Relaxed structures: P-3m1 MgI2(0001) on I41/a BaMoO4(112)

4 cells of MgI2(0001) on 1 of BaMoO4(112), with [1-100] along [11-1]; the film is strained by +3.5% and −4.9% in the plane and +0.7% along its normal. The learned potential PET-MAD placed the film on the substrate, for up to three pairs of terminations. DFT then relaxed up to 6 Å on each side of the interface, with the rest of the substrate held and the rest of the film rigid, and the same atoms of each slab alone.

The interface (12 Ba, 24 I, 12 Mg, 12 Mo and 48 O atoms), relaxed in r2SCAN+rVV10:
108
Lattice="7.4475 0 0 0 7.9029 0 0 0 53.76" pbc="T T F"
O 0.927 6.342 7.341
O 4.93 6.531 8.095
O 2.854 0.6 8.342
O 5.518 1.476 8.682
Mo 4.418 0.076 8.938
Ba 4.528 4.042 9.015
O 7.12 4.361 8.972
Mo 0.703 5.841 8.953
Ba 0.673 1.795 9.086
O 2.287 5.344 9.627
O 0.069 7.24 9.885
O 2.899 2.488 10.617
O 4.336 7.571 10.677
O 7.102 2.512 11.45
O 4.956 4.411 11.643
O 0.151 5.314 12.176
Mo 2.801 1.998 12.317
Mo 6.517 3.929 12.339
Ba 2.791 5.955 12.287
Ba 6.5 7.86 12.334
O 1.723 0.594 12.423
O 4.373 1.547 13.003
O 2.171 3.383 13.226
O 4.976 6.356 13.966
O 6.414 3.522 14.056
O 1.772 6.495 14.796
O 7.017 0.429 15.019
O 2.227 1.408 15.523
Mo 1.158 0 15.686
Ba 4.882 1.976 15.686
Ba 1.158 3.951 15.686
Mo 4.882 5.927 15.686
O 3.813 4.52 15.849
O 6.47 5.498 16.352
O 4.268 7.335 16.576
O 7.073 2.405 17.315
O 1.063 7.474 17.405
O 3.868 2.544 18.145
O 1.666 4.38 18.369
O 4.323 5.359 18.872
Ba 3.254 0 19.035
Mo 6.978 1.976 19.035
Mo 3.254 3.951 19.035
Ba 6.978 5.927 19.035
O 5.909 0.568 19.198
O 1.119 1.547 19.702
O 6.364 3.383 19.925
O 1.722 6.356 20.665
O 3.16 3.522 20.755
O 5.965 6.495 21.494
O 3.741 0.368 21.732
O 6.385 1.386 22.247
Ba 1.623 1.995 22.353
Ba 5.34 3.939 22.409
Mo 1.618 5.958 22.39
Mo 5.331 7.875 22.408
O 0.542 4.566 22.562
O 3.186 5.497 23.088
O 1.006 7.373 23.264
O 3.813 2.31 23.965
O 5.263 7.409 24.121
O 0.615 2.571 24.752
O 5.857 4.496 25.071
O 1.056 5.479 25.6
Ba 0.034 0.145 25.686
Mo 3.732 1.899 25.7
Mo 0.027 4.004 25.658
Ba 3.643 5.835 25.738
O 2.667 0.474 25.96
O 5.316 1.483 26.325
O 3.132 3.313 26.548
O 7.332 3.54 27.298
I 5.105 7.364 29.274
I 1.357 1.454 29.351
I 5.029 3.428 29.39
I 1.393 5.437 29.35
Mg 6.344 1.484 31.002
Mg 2.634 3.443 31.023
Mg 6.309 5.384 31.019
Mg 2.551 7.386 31.057
I 3.861 1.439 32.694
I 0.151 3.439 32.7
I 3.852 5.425 32.721
I 0.082 7.387 32.698
I 1.444 1.46 36.245
I 5.168 3.436 36.245
I 1.444 5.411 36.245
I 5.168 7.387 36.245
Mg 6.409 1.46 37.922
Mg 2.686 3.436 37.922
Mg 6.409 5.411 37.922
Mg 2.686 7.387 37.922
I 3.927 1.46 39.598
I 0.203 3.436 39.598
I 3.927 5.411 39.598
I 0.203 7.387 39.598
I 1.502 1.454 43.116
I 5.226 3.43 43.116
I 1.502 5.406 43.116
I 5.226 7.381 43.116
Mg 6.466 1.456 44.788
Mg 2.742 3.431 44.788
Mg 6.466 5.407 44.788
Mg 2.742 7.383 44.788
I 3.986 1.455 46.453
I 0.262 3.431 46.453
I 3.986 5.406 46.453
I 0.262 7.382 46.453

The strained slab of P-3m1 MgI2(0001) alone (24 I and 12 Mg atoms), relaxed in r2SCAN+rVV10:
36
Lattice="7.4475 0 0 0 7.9029 0 0 0 30.24" pbc="T T F"
I 1.373 1.458 6.586
I 5.097 3.434 6.586
I 1.373 5.41 6.586
I 5.097 7.385 6.586
Mg 6.339 1.459 8.255
Mg 2.615 3.435 8.255
Mg 6.339 5.411 8.255
Mg 2.615 7.386 8.255
I 3.856 1.458 9.928
I 0.132 3.434 9.928
I 3.856 5.41 9.928
I 0.132 7.386 9.928
I 1.434 1.46 13.446
I 5.158 3.436 13.446
I 1.434 5.412 13.446
I 5.158 7.388 13.446
Mg 6.399 1.46 15.123
Mg 2.675 3.436 15.123
Mg 6.399 5.412 15.123
Mg 2.675 7.388 15.123
I 3.916 1.46 16.799
I 0.193 3.436 16.799
I 3.916 5.412 16.799
I 0.193 7.388 16.799
I 1.492 1.455 20.317
I 5.215 3.431 20.317
I 1.492 5.406 20.317
I 5.215 7.382 20.317
Mg 6.456 1.456 21.989
Mg 2.732 3.432 21.989
Mg 6.456 5.408 21.989
Mg 2.732 7.383 21.989
I 3.975 1.456 23.654
I 0.251 3.431 23.654
I 3.975 5.407 23.654
I 0.251 7.383 23.654
